Relaxed structures: Fm-3m SrF2(111) on P42/nmc HfO2(100)

5 cells of SrF2(111) on 4 of HfO2(100), with [1-21] along [010]; the film is strained by +1.0% and +0.8% in the plane and −0.7% along its normal. The learned potential PET-MAD placed the film on the substrate, for up to three pairs of terminations. DFT then relaxed up to 6 Å on each side of the interface, with the rest of the substrate held and the rest of the film rigid, and the same atoms of each slab alone.

The interface (60 F, 44 Hf, 88 O and 30 Sr atoms), relaxed in r2SCAN+rVV10:
222
Lattice="-7.1284 0 0 -3.5642 -10.3046 0 0 0 51.2" pbc="T T F"
O -8.911 -9.394 6.552
O -5.346 -9.394 6.552
O -8.912 -6.962 6.617
O -5.348 -6.962 6.617
O -5.346 -4.242 6.552
O -1.782 -4.242 6.552
O -5.348 -1.81 6.617
O -1.783 -1.81 6.617
Hf -7.129 -8.258 6.892
Hf -3.565 -8.258 6.892
Hf -7.129 -3.106 6.892
Hf -3.565 -3.106 6.892
Hf -8.91 -5.628 8.156
Hf -5.346 -5.628 8.156
Hf -5.346 -0.476 8.156
Hf -1.782 -0.476 8.156
O -7.127 -9.611 8.404
O -3.563 -9.611 8.404
O -7.127 -4.459 8.404
O -3.563 -4.459 8.404
O -7.129 -6.992 8.451
O -3.565 -6.992 8.451
O -7.129 -1.839 8.451
O -3.565 -1.839 8.451
O -8.912 -6.169 10.217
O -5.348 -6.169 10.217
O -5.348 -1.017 10.217
O -1.784 -1.017 10.217
O -8.91 -8.737 10.373
O -5.346 -8.737 10.373
Hf -7.126 -7.782 10.383
Hf -3.562 -7.782 10.383
O -5.346 -3.585 10.373
O -1.782 -3.585 10.373
Hf -7.126 -2.63 10.383
Hf -3.562 -2.63 10.383
O -7.128 -9.266 12.056
O -3.564 -9.266 12.056
O -7.128 -6.69 12.056
O -3.564 -6.69 12.056
Hf -5.346 -5.152 12.056
Hf -1.782 -5.152 12.056
O -7.128 -4.114 12.056
O -3.564 -4.114 12.056
O -7.129 -1.538 12.056
O -3.564 -1.538 12.056
Hf -5.346 0 12.056
Hf -1.782 0 12.056
O -8.911 -8.767 13.838
O -5.346 -8.767 13.838
Hf -7.128 -7.729 13.838
Hf -3.564 -7.729 13.838
O -8.911 -6.191 13.838
O -5.346 -6.191 13.838
O -5.346 -3.615 13.838
O -1.782 -3.615 13.838
Hf -7.128 -2.576 13.838
Hf -3.564 -2.576 13.838
O -5.346 -1.038 13.838
O -1.782 -1.038 13.838
O -7.128 -9.266 15.621
O -3.564 -9.266 15.621
O -7.128 -6.69 15.621
O -3.564 -6.69 15.621
Hf -5.346 -5.152 15.621
Hf -1.782 -5.152 15.621
O -7.128 -4.114 15.621
O -3.564 -4.114 15.621
O -7.129 -1.538 15.621
O -3.564 -1.538 15.621
Hf -5.346 0 15.621
Hf -1.782 0 15.621
O -8.911 -8.767 17.403
O -5.346 -8.767 17.403
Hf -7.128 -7.729 17.403
Hf -3.564 -7.729 17.403
O -8.911 -6.191 17.403
O -5.346 -6.191 17.403
O -5.346 -3.615 17.403
O -1.782 -3.615 17.403
Hf -7.128 -2.576 17.403
Hf -3.564 -2.576 17.403
O -5.346 -1.038 17.403
O -1.782 -1.038 17.403
O -7.128 -9.266 19.185
O -3.564 -9.266 19.185
O -7.128 -6.69 19.185
O -3.564 -6.69 19.185
Hf -5.346 -5.152 19.185
Hf -1.782 -5.152 19.185
O -7.128 -4.114 19.185
O -3.564 -4.114 19.185
O -7.129 -1.538 19.185
O -3.564 -1.538 19.185
Hf -5.346 0 19.185
Hf -1.782 0 19.185
O -8.898 -8.735 20.88
O -5.36 -8.74 20.907
Hf -7.127 -7.755 20.882
Hf -3.567 -7.782 20.902
O -5.343 -3.58 20.873
O -1.786 -3.603 20.905
Hf -7.132 -2.628 20.88
Hf -3.562 -2.637 20.858
O -8.91 -6.17 21.023
O -5.347 -6.155 21.036
O -5.384 -1.028 21
O -1.745 -1.019 20.977
O -3.543 -9.498 22.715
O -3.514 -1.745 22.698
O -7.161 -9.519 22.838
O -7.121 -6.914 22.789
O -3.571 -6.878 22.807
O -7.109 -4.349 22.799
O -7.181 -1.735 22.805
O -3.586 -4.388 22.883
Hf -8.872 -5.511 23.031
Hf -5.359 -0.352 22.96
Hf -1.791 -0.369 22.977
Hf -5.386 -5.533 23.086
Hf -3.586 -8.145 24.342
Hf -3.589 -2.963 24.341
Hf -7.15 -8.205 24.385
Hf -7.141 -2.94 24.392
O -5.24 -1.648 24.506
O -5.268 -9.293 24.552
O -8.827 -6.792 24.648
O -1.919 -1.627 24.631
O -9.007 -9.299 24.666
O -5.423 -6.843 24.694
O -5.426 -4.104 24.735
O -1.711 -4.13 24.678
F -7.035 -1.962 26.323
F -7.012 -9.092 26.388
F -3.438 -7.755 26.442
F -3.44 -3.222 26.462
F -6.859 -5.468 26.952
Sr -2.054 -5.482 26.998
Sr -2.109 -1.284 27.199
Sr -9.227 -9.662 27.252
Sr -5.638 -7.406 27.418
Sr -5.635 -3.54 27.454
F -4.479 -9.654 28.057
F -8.207 -7.568 28.12
F -4.303 -5.483 28.121
F -8.21 -3.379 28.131
F -4.496 -1.312 28.068
F -2.139 -1.314 29.745
F -9.261 -9.628 29.758
F -5.67 -7.533 29.814
F -2.101 -5.476 29.796
F -5.669 -3.42 29.839
Sr -4.49 -9.615 30.602
Sr -8.085 -7.513 30.577
Sr -4.444 -5.478 30.626
Sr -8.091 -3.429 30.575
Sr -4.484 -1.336 30.608
F -6.87 -9.596 31.41
F -3.306 -7.535 31.41
F -6.87 -5.474 31.41
F -3.306 -3.413 31.41
F -6.87 -1.352 31.41
F -4.493 -9.594 33.087
F -8.057 -7.534 33.087
F -4.493 -5.473 33.087
F -8.057 -3.412 33.087
F -4.493 -1.351 33.087
Sr -6.869 -9.595 33.904
Sr -3.305 -7.534 33.904
Sr -6.869 -5.473 33.904
Sr -3.305 -3.412 33.904
Sr -6.869 -1.351 33.904
F -9.246 -9.596 34.719
F -5.682 -7.535 34.719
F -2.117 -5.474 34.719
F -5.682 -3.413 34.719
F -2.118 -1.352 34.719
F -6.869 -9.594 36.397
F -3.305 -7.534 36.397
F -6.869 -5.473 36.397
F -3.305 -3.412 36.397
F -6.869 -1.351 36.397
Sr -9.246 -9.595 37.213
Sr -5.681 -7.534 37.213
Sr -2.117 -5.473 37.213
Sr -5.681 -3.412 37.213
Sr -2.117 -1.351 37.213
F -4.494 -9.596 38.029
F -8.058 -7.535 38.029
F -4.494 -5.474 38.029
F -8.058 -3.413 38.029
F -4.494 -1.352 38.029
F -9.245 -9.594 39.706
F -5.681 -7.534 39.706
F -2.117 -5.473 39.706
F -5.681 -3.412 39.706
F -2.117 -1.351 39.706
Sr -4.496 -9.594 40.525
Sr -8.06 -7.534 40.525
Sr -4.496 -5.473 40.525
Sr -8.06 -3.412 40.525
Sr -4.496 -1.351 40.525
F -6.869 -9.594 41.348
F -3.304 -7.533 41.348
F -6.869 -5.472 41.348
F -3.304 -3.411 41.348
F -6.869 -1.35 41.348
F -4.489 -9.594 42.993
F -8.054 -7.533 42.993
F -4.489 -5.472 42.993
F -8.054 -3.411 42.993
F -4.489 -1.351 42.993
Sr -6.866 -9.595 43.815
Sr -3.302 -7.534 43.815
Sr -6.866 -5.473 43.815
Sr -3.302 -3.412 43.815
Sr -6.866 -1.351 43.815
F -9.24 -9.592 44.609
F -5.676 -7.531 44.609
F -2.112 -5.47 44.609
F -5.676 -3.409 44.609
F -2.112 -1.348 44.609

The strained slab of Fm-3m SrF2(111) alone (60 F and 30 Sr atoms), relaxed in r2SCAN+rVV10:
90
Lattice="-7.1284 0 0 -3.5642 -10.3046 0 0 0 32" pbc="T T F"
F -6.876 -9.59 6.946
F -3.312 -7.528 6.947
F -6.873 -5.468 6.948
F -3.312 -3.407 6.948
F -6.877 -1.345 6.947
Sr -9.252 -9.588 7.744
Sr -5.689 -7.529 7.744
Sr -2.127 -5.467 7.745
Sr -5.689 -3.406 7.744
Sr -2.124 -1.345 7.744
F -4.499 -9.589 8.567
F -8.066 -7.528 8.567
F -4.499 -5.467 8.568
F -8.065 -3.407 8.567
F -4.5 -1.344 8.566
F -9.252 -9.587 10.21
F -5.688 -7.527 10.209
F -2.124 -5.465 10.212
F -5.688 -3.404 10.209
F -2.124 -1.344 10.21
Sr -4.501 -9.588 11.036
Sr -8.065 -7.525 11.036
Sr -4.5 -5.465 11.037
Sr -8.065 -3.404 11.037
Sr -4.501 -1.341 11.036
F -6.877 -9.587 11.855
F -3.312 -7.526 11.855
F -6.877 -5.465 11.855
F -3.312 -3.404 11.855
F -6.877 -1.343 11.855
F -4.5 -9.585 13.532
F -8.064 -7.524 13.532
F -4.5 -5.463 13.532
F -8.064 -3.403 13.532
F -4.5 -1.342 13.532
Sr -6.876 -9.586 14.348
Sr -3.312 -7.525 14.348
Sr -6.876 -5.464 14.348
Sr -3.312 -3.403 14.348
Sr -6.876 -1.342 14.348
F -9.253 -9.587 15.164
F -5.689 -7.526 15.164
F -2.124 -5.465 15.164
F -5.689 -3.404 15.164
F -2.124 -1.343 15.164
F -6.876 -9.585 16.841
F -3.312 -7.524 16.841
F -6.876 -5.463 16.841
F -3.312 -3.403 16.841
F -6.876 -1.342 16.841
Sr -9.252 -9.586 17.658
Sr -5.688 -7.525 17.658
Sr -2.124 -5.464 17.658
Sr -5.688 -3.403 17.658
Sr -2.124 -1.342 17.658
F -4.5 -9.587 18.473
F -8.065 -7.526 18.473
F -4.5 -5.465 18.473
F -8.065 -3.404 18.473
F -4.5 -1.343 18.473
F -9.252 -9.585 20.151
F -5.688 -7.524 20.151
F -2.124 -5.463 20.151
F -5.688 -3.403 20.151
F -2.124 -1.342 20.151
Sr -4.503 -9.585 20.969
Sr -8.067 -7.524 20.969
Sr -4.503 -5.463 20.969
Sr -8.067 -3.403 20.969
Sr -4.503 -1.342 20.969
F -6.875 -9.585 21.793
F -3.311 -7.524 21.793
F -6.875 -5.463 21.793
F -3.311 -3.402 21.793
F -6.875 -1.341 21.793
F -4.496 -9.585 23.438
F -8.06 -7.524 23.438
F -4.496 -5.463 23.438
F -8.06 -3.402 23.438
F -4.496 -1.341 23.438
Sr -6.873 -9.585 24.259
Sr -3.309 -7.525 24.259
Sr -6.873 -5.464 24.259
Sr -3.309 -3.403 24.259
Sr -6.873 -1.342 24.259
F -9.247 -9.583 25.054
F -5.683 -7.522 25.054
F -2.119 -5.461 25.054
F -5.683 -3.4 25.054
F -2.119 -1.339 25.054
